Relaxed point defects in SmBi3O6 (Ia-3)

Each is one defect in a periodic cell, named by the atoms that it adds and removes. Nearby atoms may have rearranged, and its site needn't be the most stable one. Unless it was free, the lattice is the bulk crystal's, which may come from another functional.

One O vacancy (Bi24O47Sm8, charge +2), loosely relaxed in r2SCAN:
79
Lattice="0 0 -11.0564 0 11.0564 0 11.0564 0 0" pbc="T T T"
Bi 2.783 10.795 -11.052
Bi 8.278 0.255 -11.026
Bi 5.513 2.749 -10.757
Bi 0.025 8.307 -10.795
O 7.253 4.136 -9.893
O 1.75 6.914 -9.862
O 9.386 9.694 -9.895
O 3.783 1.372 -9.849
O 9.896 1.701 -9.691
O 1.064 3.809 -9.7
O 6.723 7.217 -9.73
O 4.586 9.509 -9.511
O 9.716 6.695 -9.364
O 1.408 9.909 -9.355
O 6.879 1.081 -9.296
O 4.135 4.309 -9.299
Sm 2.566 2.82 -8.449
Sm 8.307 2.75 -8.295
Bi 5.813 5.502 -8.306
Bi 0.284 5.604 -8.3
Sm 2.794 8.324 -8.262
Sm 8.295 8.273 -8.33
Bi 10.784 11.033 -8.292
Bi 5.275 0.003 -8.207
O 4.149 6.665 -7.264
O 6.852 9.849 -7.34
O 1.438 1.121 -7.245
O 9.646 4.418 -7.234
O 6.66 3.746 -6.897
O 1.155 7.307 -6.908
O 9.844 9.324 -6.882
O 7.3 6.832 -6.769
O 9.363 1.362 -6.689
O 1.768 4.142 -6.714
O 3.816 9.651 -6.591
Bi 0.012 2.754 -5.813
Bi 5.527 8.249 -5.822
Bi 8.314 5.24 -5.591
Bi 8.288 10.752 -5.55
Bi 2.789 0.321 -5.463
Bi 2.774 5.808 -5.543
Bi 11.047 8.314 -5.254
Bi 5.612 2.819 -5.145
O 9.365 6.929 -4.47
O 7.209 1.397 -4.411
O 1.806 9.829 -4.384
O 3.818 4.162 -4.339
O 1.222 1.696 -4.195
O 9.89 3.763 -4.171
O 4.355 7.246 -4.171
O 6.707 9.308 -4.2
O 6.715 4.146 -3.866
O 1.355 6.739 -3.821
O 9.659 9.949 -3.817
O 4.194 1.182 -3.687
Bi 0.276 0.011 -2.755
Sm 8.298 2.725 -2.756
Bi 10.78 5.542 -2.79
Sm 2.775 8.317 -2.777
Sm 8.301 8.288 -2.794
Bi 5.821 11.049 -2.75
Sm 2.77 2.774 -2.728
Bi 5.157 5.546 -2.744
O 9.679 1.148 -1.71
O 1.357 4.392 -1.724
O 6.86 6.72 -1.724
O 4.205 9.873 -1.723
O 9.904 7.246 -1.4
O 1.161 9.359 -1.4
O 6.684 1.693 -1.349
O 4.346 3.82 -1.326
O 9.3 4.152 -1.205
O 3.763 6.847 -1.237
O 1.728 1.369 -1.108
O 7.269 9.59 -1.09
Bi 10.992 2.747 -0.33
Bi 5.6 8.299 -0.282
Bi 2.756 5.26 -0.025
Bi 8.293 5.81 -0.015

One O vacancy (Bi24O47Sm8, charge +1, atomic moments summing to 0.6 μB), loosely relaxed in r2SCAN:
79
Lattice="0 0 -11.0564 0 11.0564 0 11.0564 0 0" pbc="T T T"
Bi 8.286 0.271 -11.037
Bi 2.781 10.78 -11.048
Bi 0.012 8.304 -10.785
Bi 5.516 2.752 -10.748
O 3.779 1.379 -9.864
O 7.258 4.146 -9.887
O 1.738 6.905 -9.88
O 9.369 9.693 -9.893
O 9.908 1.708 -9.687
O 1.104 3.791 -9.69
O 6.707 7.234 -9.713
O 4.487 9.434 -9.602
O 9.707 6.694 -9.356
O 1.392 9.901 -9.351
O 6.896 1.109 -9.31
O 4.163 4.314 -9.305
Sm 2.618 2.815 -8.402
Sm 8.304 2.75 -8.29
Bi 5.826 5.506 -8.293
Bi 0.281 5.578 -8.302
Sm 2.782 8.305 -8.283
Sm 8.294 8.279 -8.313
Bi 10.779 11.039 -8.289
Bi 5.258 0.008 -8.216
O 1.427 1.131 -7.256
O 4.155 6.671 -7.27
O 6.863 9.849 -7.308
O 9.668 4.397 -7.247
O 6.695 3.779 -6.879
O 1.143 7.291 -6.91
O 9.859 9.328 -6.884
O 9.358 1.358 -6.687
O 1.753 4.155 -6.704
O 7.289 6.851 -6.737
O 3.816 9.664 -6.642
Bi 0.011 2.762 -5.812
Bi 5.528 8.26 -5.827
Bi 8.296 5.227 -5.566
Bi 2.802 0.321 -5.495
Bi 2.772 5.813 -5.535
Bi 8.287 10.755 -5.539
Bi 5.57 2.765 -5.182
Bi 11.052 8.305 -5.245
O 7.238 1.38 -4.383
O 3.795 4.165 -4.361
O 9.351 6.915 -4.42
O 1.767 9.776 -4.389
O 1.222 1.719 -4.2
O 9.903 3.767 -4.16
O 4.36 7.254 -4.168
O 6.703 9.31 -4.192
O 6.79 4.251 -3.849
O 1.355 6.721 -3.815
O 9.661 9.937 -3.806
O 4.19 1.175 -3.712
Bi 0.293 0.005 -2.769
Sm 8.288 2.748 -2.761
Bi 5.194 5.528 -2.766
Bi 10.769 5.542 -2.78
Sm 2.771 8.31 -2.778
Sm 8.292 8.287 -2.78
Sm 2.771 2.774 -2.743
Bi 5.825 11.05 -2.747
O 9.69 1.162 -1.714
O 1.368 4.394 -1.722
O 6.874 6.693 -1.739
O 4.185 9.881 -1.723
O 6.685 1.697 -1.357
O 9.897 7.251 -1.384
O 1.148 9.354 -1.4
O 4.358 3.813 -1.333
O 9.31 4.159 -1.186
O 3.76 6.864 -1.213
O 1.726 1.37 -1.137
O 7.261 9.623 -1.101
Bi 11.01 2.746 -0.325
Bi 5.564 8.295 -0.281
Bi 2.763 5.253 -0.029
Bi 8.288 5.814 -0.013

One Sm vacancy (Bi24O48Sm7, charge -3), loosely relaxed in r2SCAN:
79
Lattice="0 0 -11.0564 0 11.0564 0 11.0564 0 0" pbc="T T T"
Bi 8.301 0.292 -11.051
Bi 2.69 5.265 -11.001
Bi 8.338 5.83 -11.028
Bi 5.476 2.841 -10.795
Bi 0.013 8.296 -10.762
O 4.135 1.198 -10.24
O 0.816 4.132 -9.859
O 1.771 6.941 -9.905
O 9.29 9.638 -9.949
O 7.378 4.235 -9.844
O 4.319 9.209 -9.765
O 9.867 1.768 -9.729
O 4.333 4.713 -9.657
O 6.695 7.251 -9.68
O 6.947 1.148 -9.291
O 9.701 6.698 -9.291
O 1.329 9.861 -9.294
Bi 5.27 0.054 -8.37
Sm 8.293 2.761 -8.289
Bi 5.825 5.558 -8.327
Sm 2.765 8.293 -8.292
Sm 8.293 8.292 -8.294
Bi 10.769 11.026 -8.258
Bi 0.264 5.472 -8.215
O 9.642 4.378 -7.295
O 4.206 6.722 -7.296
O 6.894 9.888 -7.285
O 1.204 0.812 -6.927
O 6.719 3.761 -6.858
O 9.899 9.333 -6.91
O 1.219 7.371 -6.818
O 9.214 1.286 -6.746
O 4.713 1.394 -6.727
O 3.761 9.643 -6.681
O 7.302 6.946 -6.634
O 1.4 4.328 -6.336
Bi 0.059 2.686 -5.79
Bi 5.527 8.287 -5.822
Bi 2.845 0.261 -5.586
Bi 8.258 10.752 -5.557
Bi 8.292 5.234 -5.536
Bi 2.734 5.819 -5.498
Bi 5.559 2.727 -5.238
Bi 0.034 8.331 -5.226
O 7.255 1.378 -4.366
O 9.317 6.909 -4.392
O 1.761 9.695 -4.357
O 3.766 4.197 -4.337
O 9.887 3.767 -4.17
O 1.151 1.767 -4.113
O 4.423 7.298 -4.113
O 6.673 9.31 -4.149
O 6.945 4.415 -3.76
O 1.385 6.688 -3.807
O 9.684 9.915 -3.781
O 4.241 1.215 -3.679
Bi 0.299 0.005 -2.758
Sm 2.763 2.765 -2.764
Sm 8.292 2.764 -2.763
Bi 5.236 5.519 -2.769
Bi 10.756 5.498 -2.806
Sm 2.766 8.292 -2.764
Sm 8.295 8.292 -2.764
Bi 5.835 0.028 -2.725
O 9.644 1.109 -1.771
O 1.294 4.316 -1.845
O 6.916 6.661 -1.743
O 4.152 9.895 -1.725
O 6.699 1.755 -1.36
O 4.379 3.76 -1.414
O 9.924 7.27 -1.385
O 1.115 9.285 -1.413
O 1.772 1.331 -1.187
O 9.336 4.149 -1.166
O 3.771 6.886 -1.172
O 7.274 9.673 -1.136
Bi 11.029 2.798 -0.291
Bi 5.504 8.251 -0.305
Bi 2.802 10.765 -0.031

One Sm vacancy (Bi24O48Sm7, charge -2, atomic moments summing to 0.9 μB), relaxed in r2SCAN:
79
Lattice="0 0 -11.0564 0 11.0564 0 11.0564 0 0" pbc="T T T"
Bi 8.297 0.29 -11.046
Bi 2.694 5.267 -11.005
Bi 8.345 5.828 -11.027
Bi 5.481 2.84 -10.8
Bi 0.017 8.292 -10.763
O 4.149 1.187 -10.252
O 0.799 4.143 -9.871
O 1.772 6.94 -9.909
O 9.303 9.652 -9.933
O 7.363 4.233 -9.847
O 4.324 9.224 -9.762
O 9.875 1.766 -9.73
O 4.349 4.729 -9.671
O 6.698 7.242 -9.677
O 6.948 1.144 -9.29
O 9.713 6.704 -9.283
O 1.329 9.866 -9.293
Bi 5.271 0.05 -8.371
Sm 8.292 2.762 -8.291
Bi 5.83 5.561 -8.328
Sm 2.764 8.292 -8.293
Sm 8.293 8.293 -8.293
Bi 10.764 11.024 -8.259
Bi 0.262 5.476 -8.214
O 9.64 4.383 -7.297
O 4.207 6.717 -7.297
O 6.881 9.884 -7.294
O 1.191 0.794 -6.914
O 6.711 3.763 -6.857
O 9.897 9.342 -6.912
O 1.213 7.354 -6.823
O 9.227 1.289 -6.745
O 4.73 1.383 -6.713
O 3.759 9.641 -6.678
O 7.289 6.934 -6.649
O 1.387 4.34 -6.327
Bi 0.054 2.687 -5.786
Bi 5.522 8.292 -5.82
Bi 2.844 0.257 -5.581
Bi 8.25 10.754 -5.558
Bi 8.297 5.236 -5.539
Bi 2.734 5.821 -5.498
Bi 5.562 2.727 -5.231
Bi 0.033 8.336 -5.229
O 7.246 1.38 -4.364
O 9.326 6.918 -4.401
O 1.767 9.706 -4.353
O 3.771 4.194 -4.345
O 9.882 3.762 -4.179
O 1.148 1.768 -4.111
O 4.41 7.287 -4.125
O 6.664 9.318 -4.138
O 6.929 4.398 -3.774
O 1.387 6.69 -3.815
O 9.673 9.926 -3.788
O 4.24 1.213 -3.697
Bi 0.299 0.009 -2.762
Sm 2.764 2.766 -2.764
Sm 8.291 2.765 -2.764
Bi 5.236 5.515 -2.764
Bi 10.759 5.5 -2.814
Sm 2.766 8.292 -2.765
Sm 8.294 8.292 -2.763
Bi 5.832 0.027 -2.718
O 9.66 1.128 -1.757
O 1.294 4.317 -1.828
O 6.926 6.649 -1.733
O 4.149 9.893 -1.716
O 6.705 1.76 -1.351
O 4.384 3.759 -1.417
O 9.933 7.261 -1.392
O 1.131 9.297 -1.4
O 1.767 1.335 -1.18
O 9.346 4.146 -1.168
O 3.764 6.876 -1.177
O 7.265 9.663 -1.125
Bi 11.028 2.798 -0.296
Bi 5.504 8.243 -0.301
Bi 2.804 10.763 -0.029

One Bi vacancy (Bi23O48Sm8, charge -3), loosely relaxed in r2SCAN:
79
Lattice="0 0 -11.0564 0 11.0564 0 11.0564 0 0" pbc="T T T"
Bi 8.36 0.318 -10.975
Bi 2.768 5.21 -11.031
Bi 8.307 5.851 -11.046
Bi 5.544 2.763 -10.741
Bi 0.04 8.401 -10.702
O 9.281 9.58 -10.05
O 3.772 1.361 -9.868
O 9.645 1.922 -9.883
O 7.223 4.177 -9.88
O 1.767 6.806 -9.837
O 1.126 3.766 -9.671
O 6.712 7.235 -9.723
O 4.423 9.32 -9.704
O 1.475 9.795 -9.56
O 6.873 1.155 -9.288
O 4.17 4.34 -9.301
O 9.669 6.681 -9.322
Bi 5.206 0 -8.289
Sm 2.723 2.717 -8.267
Sm 8.318 2.722 -8.26
Bi 0.3 5.525 -8.301
Bi 5.844 5.528 -8.292
Sm 2.723 8.34 -8.323
Sm 8.321 8.337 -8.329
O 9.677 4.372 -7.27
O 4.162 6.712 -7.282
O 6.879 9.907 -7.299
O 1.472 1.263 -7.032
O 4.419 1.747 -6.882
O 6.698 3.831 -6.874
O 1.125 7.277 -6.921
O 1.765 4.248 -6.754
O 7.229 6.889 -6.694
O 9.65 9.142 -6.708
O 3.772 9.699 -6.728
O 9.279 1.478 -6.547
Bi 0.041 2.659 -5.888
Bi 5.548 8.287 -5.849
Bi 2.763 5.845 -5.562
Bi 8.366 10.741 -5.615
Bi 2.78 0.31 -5.523
Bi 8.311 5.204 -5.541
Bi 5.535 2.763 -5.194
Bi 10.997 8.293 -5.246
O 3.77 4.179 -4.379
O 9.344 6.891 -4.377
O 7.223 1.373 -4.318
O 1.728 9.73 -4.323
O 9.868 3.809 -4.154
O 4.406 7.265 -4.168
O 6.705 9.3 -4.191
O 1.154 1.737 -4.133
O 6.894 4.381 -3.783
O 1.391 6.651 -3.799
O 9.687 9.9 -3.802
O 4.216 1.251 -3.729
Bi 5.883 -0.001 -2.77
Sm 8.299 2.755 -2.773
Bi 5.22 5.529 -2.77
Bi 10.756 5.527 -2.763
Sm 2.756 8.281 -2.79
Sm 8.299 8.3 -2.759
Bi 0.319 11.053 -2.763
Sm 2.756 2.774 -2.743
O 6.886 6.683 -1.756
O 4.215 9.804 -1.805
O 9.679 1.148 -1.725
O 1.395 4.41 -1.735
O 4.397 3.789 -1.362
O 9.867 7.251 -1.377
O 1.144 9.317 -1.405
O 6.704 1.748 -1.343
O 1.733 1.331 -1.202
O 9.348 4.167 -1.163
O 3.77 6.868 -1.169
O 7.22 9.681 -1.211
Bi 10.999 2.754 -0.291
Bi 5.54 8.3 -0.336
Bi 2.784 10.748 -0.01

One interstitial O atom (Bi24O49Sm8, charge -2), loosely relaxed in r2SCAN:
81
Lattice="0 0 -11.0564 0 11.0564 0 11.0564 0 0" pbc="T T T"
Bi 2.747 5.228 -10.985
Bi 11.039 8.474 -10.883
Bi 5.647 2.76 -10.744
O 7.384 4.083 -10.012
O 1.742 6.92 -9.869
O 4.2 9.364 -9.864
O 3.768 1.304 -9.761
O 1.312 3.753 -9.764
O 10.128 1.504 -9.592
O 9.05 9.786 -9.58
O 6.58 7.108 -9.54
O 1.457 10.115 -9.541
O 6.925 1.184 -9.304
O 4.053 4.583 -9.28
O 9.661 6.678 -9.132
Bi 5.23 0.073 -8.311
Sm 8.411 2.724 -8.35
Sm 2.776 2.771 -8.286
Bi 0.308 5.645 -8.299
Sm 2.706 8.4 -8.328
Bi 5.744 5.636 -8.21
Sm 8.21 8.233 -8.208
Bi 10.798 11.051 -8.215
O 9.837 4.272 -7.354
O 4.311 7.041 -7.445
O 1.297 1.311 -7.305
O 6.789 9.814 -7.121
O 4.585 1.78 -7.002
O 1.033 7.359 -6.972
O 9.383 1.195 -6.843
O 3.704 9.836 -6.787
O 7.058 3.6 -6.735
O 7.013 6.937 -6.552
O 9.603 9.122 -6.64
O 1.784 4.058 -6.488
Bi 0.07 2.745 -5.828
Bi 5.498 8.376 -5.792
Bi 8.38 5.259 -5.559
Bi 8.276 10.712 -5.569
Bi 2.763 0.306 -5.401
Bi 2.837 5.747 -5.407
Bi 5.65 2.838 -5.311
Bi 11.029 8.304 -5.195
O 7.128 1.509 -4.471
O 1.941 9.664 -4.368
O 9.813 3.938 -4.262
O 9.391 7.014 -4.24
O 1.185 1.742 -4.138
O 4.505 7.018 -4.105
O 3.605 4.312 -4.013
O 6.942 4.504 -4.032
O 6.829 9.38 -4.045
O 1.509 6.582 -3.919
O 9.776 10.029 -3.94
O 4.083 1.037 -3.69
Sm 8.237 2.848 -2.838
Bi 10.717 5.489 -2.777
Sm 2.845 8.216 -2.816
Sm 2.729 2.707 -2.653
Bi 5.272 5.501 -2.676
Bi 5.867 11.035 -2.749
Sm 8.493 8.49 -2.571
Bi 0.171 11.044 -2.585
O 9.79 1.475 -2.004
O 4.415 9.616 -1.918
O 1.192 4.196 -1.69
O 7.012 6.825 -1.686
O 6.671 1.929 -1.393
O 9.14 4.408 -1.435
O 10.03 7.122 -1.28
O 1.484 9.06 -1.255
O 4.262 3.697 -1.209
O 3.952 6.803 -1.226
O 9.91 9.904 -1.149
O 7.128 9.786 -1.041
O 1.503 1.449 -0.949
Bi 11.054 2.832 -0.267
Bi 5.49 8.281 -0.34
Bi 8.479 0.171 -0.016
Bi 8.307 5.859 -0.019
Bi 2.835 10.785 -0.003

One interstitial Sm atom (Bi24O48Sm9, charge +3), loosely relaxed in r2SCAN:
81
Lattice="0 0 -11.0564 0 11.0564 0 11.0564 0 0" pbc="T T T"
Bi 8.359 0.21 -10.994
Bi 2.742 5.085 -11.046
Bi 8.312 5.849 -11.036
Bi 0.069 8.351 -10.852
Bi 5.645 2.747 -10.735
O 7.384 4.085 -10.073
O 4.16 9.266 -9.969
O 1.467 6.998 -9.945
Sm 1.359 1.348 -9.705
O 1.474 10.078 -9.693
O 7 1.109 -9.591
O 10.088 1.365 -9.585
O 1.556 3.656 -9.642
O 6.645 7.027 -9.579
O 3.664 1.415 -9.505
O 4.148 4.706 -9.358
O 8.94 9.871 -9.404
O 9.675 6.732 -9.067
Sm 8.41 2.681 -8.419
Sm 2.645 8.405 -8.372
Bi 5.092 0.012 -8.318
Bi 0.325 5.643 -8.31
Bi 5.731 5.683 -8.185
Sm 8.113 8.176 -8.123
Bi 10.414 10.741 -8.048
Sm 3.129 3.125 -7.932
O 4.307 7.126 -7.556
O 1.422 1.551 -7.399
O 9.964 4.063 -7.44
O 0.99 7.374 -6.965
O 6.694 9.819 -7.036
O 3.625 9.961 -6.992
O 9.27 1.087 -6.899
O 4.718 1.703 -6.92
O 7.145 3.501 -6.742
O 9.533 9.169 -6.607
O 6.922 7.016 -6.47
O 1.708 4.137 -6.341
Bi 0.016 2.736 -5.97
Bi 5.395 8.403 -5.797
Bi 8.408 5.252 -5.67
Bi 8.139 10.705 -5.46
Bi 2.754 0.32 -5.416
Bi 2.875 5.728 -5.369
Bi 5.686 2.877 -5.33
Bi 0.03 8.308 -5.206
O 7.022 1.479 -4.413
O 9.814 4.01 -4.369
O 9.412 6.987 -4.374
O 1.998 9.67 -4.328
O 1.107 1.464 -4.063
O 7.016 4.588 -4.139
O 6.682 9.397 -4.074
O 1.483 6.649 -4.026
O 4.6 6.916 -4.04
O 3.498 4.313 -3.916
O 4.092 0.988 -3.679
O 9.622 10.048 -3.724
Sm 8.179 2.932 -2.946
Bi 10.709 5.596 -2.922
Sm 2.944 8.111 -2.882
Bi 5.856 0.027 -2.751
Sm 8.312 8.309 -2.75
Bi 0.21 0.063 -2.704
Sm 2.682 2.639 -2.651
Bi 5.263 5.387 -2.651
O 9.873 1.651 -2.12
O 4.453 9.534 -1.886
O 1.093 4.159 -1.781
O 6.992 6.679 -1.656
O 9.17 4.448 -1.528
O 6.731 1.982 -1.386
O 10.051 7.32 -1.437
O 4.026 6.693 -1.238
O 1.66 8.929 -1.187
O 4.062 3.614 -1.095
O 1.364 1.472 -0.974
O 7.344 9.62 -1.012
Bi 10.742 3.008 -0.64
Bi 5.603 8.135 -0.35
Bi 3.012 10.41 -0.317

One interstitial Sm atom (Bi24O48Sm9, charge +2, atomic moments summing to 0.6 μB), relaxed in r2SCAN:
81
Lattice="0 0 -11.0564 0 11.0564 0 11.0564 0 0" pbc="T T T"
Bi 8.362 0.176 -10.965
Bi 2.727 5.084 -11.039
Bi 8.305 5.846 -10.988
Bi 0.095 8.356 -10.882
Bi 5.634 2.753 -10.721
O 7.468 4.041 -10.094
O 1.483 6.996 -9.978
O 4.168 9.313 -9.974
Sm 1.381 1.377 -9.68
O 1.486 10.1 -9.732
O 6.999 1.077 -9.573
O 10.106 1.325 -9.577
O 1.511 3.699 -9.59
O 6.685 7.008 -9.592
O 3.703 1.466 -9.546
O 4.148 4.713 -9.379
O 8.945 9.847 -9.387
O 9.67 6.688 -9.085
Sm 8.442 2.656 -8.426
Sm 2.639 8.436 -8.401
Bi 5.09 0.019 -8.333
Bi 0.339 5.634 -8.303
Bi 5.681 5.648 -8.097
Sm 8.105 8.146 -8.112
Bi 10.432 10.704 -8.019
Sm 3.157 3.154 -7.901
O 4.321 7.194 -7.577
O 9.995 4.048 -7.482
O 1.471 1.51 -7.358
O 6.656 9.781 -7.067
O 0.97 7.468 -7.016
O 3.58 9.993 -7.009
O 9.319 1.084 -6.895
O 4.715 1.677 -6.911
O 7.202 3.475 -6.738
O 9.518 9.171 -6.597
O 6.896 7.015 -6.441
O 1.683 4.144 -6.341
Bi 0.019 2.723 -5.972
Bi 5.384 8.418 -5.801
Bi 8.422 5.253 -5.677
Bi 2.759 0.335 -5.426
Bi 5.652 2.961 -5.38
Bi 2.966 5.675 -5.406
Bi 8.123 10.715 -5.444
Bi 0.078 8.298 -5.208
O 7.012 1.461 -4.376
O 9.781 3.985 -4.404
O 9.408 6.959 -4.362
O 1.974 9.665 -4.374
O 7.016 4.617 -4.164
O 1.08 1.484 -4.063
O 6.699 9.401 -4.095
O 1.468 6.684 -4.046
O 4.624 6.894 -4.038
O 3.482 4.318 -3.855
O 9.563 10.095 -3.705
O 4.046 0.961 -3.589
Sm 8.147 2.944 -2.958
Bi 10.723 5.61 -2.94
Sm 2.95 8.102 -2.909
Bi 5.853 0.07 -2.757
Sm 8.304 8.296 -2.76
Bi 0.18 0.091 -2.702
Sm 2.66 2.63 -2.618
Bi 5.259 5.38 -2.635
O 9.847 1.665 -2.119
O 4.465 9.513 -1.884
O 1.088 4.159 -1.743
O 6.969 6.693 -1.651
O 9.175 4.459 -1.546
O 10.106 7.345 -1.5
O 6.681 1.973 -1.395
O 3.994 6.655 -1.273
O 1.675 8.938 -1.208
O 4.046 3.574 -1.059
O 1.324 1.477 -0.956
O 7.367 9.553 -0.959
Bi 10.706 3.033 -0.631
Bi 3.039 10.429 -0.351
Bi 5.62 8.119 -0.338

One interstitial Bi atom (Bi25O48Sm8, charge +5), loosely relaxed in r2SCAN:
81
Lattice="0 0 -11.0564 0 11.0564 0 11.0564 0 0" pbc="T T T"
Bi 8.365 0.308 -10.976
Bi 8.294 5.789 -11.023
Bi 5.517 2.753 -10.796
Bi 0.068 8.299 -10.709
O 7.261 4.068 -10.023
O 1.509 6.883 -9.937
O 4.145 9.148 -9.854
O 6.616 7.207 -9.685
O 6.922 1.077 -9.582
Bi 1.503 1.604 -9.49
O 4.332 4.508 -9.521
O 3.744 1.616 -9.381
O 10.014 1.55 -9.357
O 1.646 3.733 -9.399
O 1.29 9.803 -9.414
O 9.048 9.916 -9.448
O 9.537 6.678 -9.154
Bi 5.07 0.025 -8.271
Sm 8.198 2.682 -8.331
Bi 0.216 5.527 -8.287
Bi 5.824 5.595 -8.277
Sm 2.651 8.221 -8.322
Sm 8.118 8.204 -8.237
Bi 10.424 10.851 -8.064
Sm 3.289 3.347 -7.685
O 1.653 1.635 -7.372
O 9.709 4.128 -7.352
O 3.916 6.363 -7.364
O 6.58 3.71 -6.955
O 3.669 9.831 -6.995
O 0.916 7.254 -6.934
O 6.75 9.991 -6.921
O 8.983 0.984 -6.761
O 4.634 1.615 -6.766
O 6.925 7.05 -6.576
O 9.458 9.223 -6.607
O 1.463 4.337 -6.43
Bi 10.996 2.812 -5.93
Bi 5.477 8.367 -5.714
Bi 8.377 5.328 -5.579
Bi 2.817 0.294 -5.517
Bi 8.177 10.589 -5.457
Bi 2.746 5.853 -5.447
Bi 5.674 2.751 -5.215
Bi 0.032 8.315 -5.199
O 3.75 3.936 -4.865
O 7.358 1.131 -4.364
O 9.802 3.925 -4.418
O 9.429 6.973 -4.384
O 6.861 9.258 -4.261
O 1.993 9.686 -4.313
O 1.165 1.602 -4.23
O 7.09 4.568 -3.999
O 4.553 7.07 -4.009
O 9.558 10.086 -3.95
O 4.203 1.064 -3.806
O 1.32 6.809 -3.767
Sm 2.811 2.735 -2.901
Sm 8.264 2.834 -2.914
Bi 10.723 5.639 -2.871
Bi 0.422 0.126 -2.833
Sm 2.876 8.221 -2.778
Bi 5.859 0.06 -2.733
Bi 5.397 5.561 -2.685
Sm 8.399 8.343 -2.659
O 10.012 1.613 -2.148
O 1.248 4.187 -1.884
O 6.979 6.722 -1.758
O 4.248 9.808 -1.723
O 6.64 1.814 -1.547
O 1.682 1.313 -1.403
O 10.003 7.23 -1.433
O 4.155 3.731 -1.303
O 9.254 4.204 -1.297
O 4.034 6.76 -1.15
O 1.511 9.073 -1.134
O 7.445 9.714 -1.036
Bi 10.974 2.912 -0.744
Bi 5.57 8.271 -0.3
Bi 2.843 10.449 -0.12
Bi 2.854 5.139 -0.032

One interstitial Bi atom (Bi25O48Sm8, charge +3), loosely relaxed in r2SCAN:
81
Lattice="0 0 -11.0564 0 11.0564 0 11.0564 0 0" pbc="T T T"
Bi 8.263 0.369 -11.025
Bi 5.532 2.78 -10.807
Bi 0.036 8.257 -10.686
O 7.214 4.1 -10.055
O 1.583 6.859 -9.981
O 4.216 9.157 -9.843
O 9.802 1.692 -9.705
O 6.708 7.254 -9.702
O 9.08 9.904 -9.563
O 6.865 1.073 -9.479
Bi 1.561 1.556 -9.499
O 4.288 4.613 -9.48
O 3.699 1.656 -9.421
O 1.637 3.695 -9.402
O 1.356 9.794 -9.366
O 9.679 6.759 -9.217
Sm 8.219 2.732 -8.359
Bi 0.253 5.527 -8.276
Bi 5.882 5.631 -8.311
Sm 2.703 8.214 -8.321
Bi 5.159 11.014 -8.263
Sm 8.188 8.261 -8.223
Bi 10.405 10.915 -8.194
Sm 3.318 3.314 -7.74
O 1.662 1.632 -7.36
O 9.707 4.224 -7.336
O 4.134 6.565 -7.32
O 6.746 9.865 -7.152
O 1.005 7.209 -6.957
O 6.576 3.737 -6.922
O 9.16 1.211 -6.846
O 4.627 1.576 -6.774
O 9.757 9.276 -6.822
O 3.728 9.702 -6.829
O 7.106 7.003 -6.572
O 1.575 4.284 -6.441
Bi 11.019 2.789 -5.903
Bi 5.49 8.31 -5.773
Bi 8.317 5.282 -5.573
Bi 2.787 0.25 -5.524
Bi 8.206 10.709 -5.472
Bi 2.746 5.879 -5.425
Bi 5.636 2.747 -5.177
Bi 11.044 8.312 -5.225
O 3.734 4.131 -4.491
O 7.254 1.351 -4.35
O 9.349 6.969 -4.426
O 9.87 3.897 -4.316
O 1.851 9.678 -4.293
O 1.083 1.578 -4.196
O 4.483 7.099 -4.054
O 6.639 9.336 -4.089
O 7.011 4.485 -3.955
O 4.104 1.004 -3.84
O 1.352 6.711 -3.801
O 9.688 9.936 -3.793
Sm 8.268 2.831 -2.874
Bi 10.715 5.583 -2.855
Bi 0.377 0.033 -2.796
Sm 2.738 2.701 -2.84
Sm 2.836 8.184 -2.791
Bi 5.287 5.486 -2.746
Sm 8.333 8.327 -2.731
Bi 5.836 11.038 -2.746
O 9.911 1.495 -1.981
O 1.219 4.217 -1.893
O 4.241 9.75 -1.777
O 6.971 6.635 -1.72
O 6.765 1.837 -1.382
O 4.235 3.722 -1.355
O 9.941 7.258 -1.378
O 1.693 1.356 -1.257
O 9.277 4.235 -1.305
O 3.908 6.74 -1.192
O 1.498 9.077 -1.15
O 7.266 9.679 -1.122
Bi 10.92 2.865 -0.653
Bi 5.589 8.202 -0.346
Bi 2.869 10.401 -0.138
Bi 2.796 5.153 -0.042
Bi 8.314 5.832 -0.02
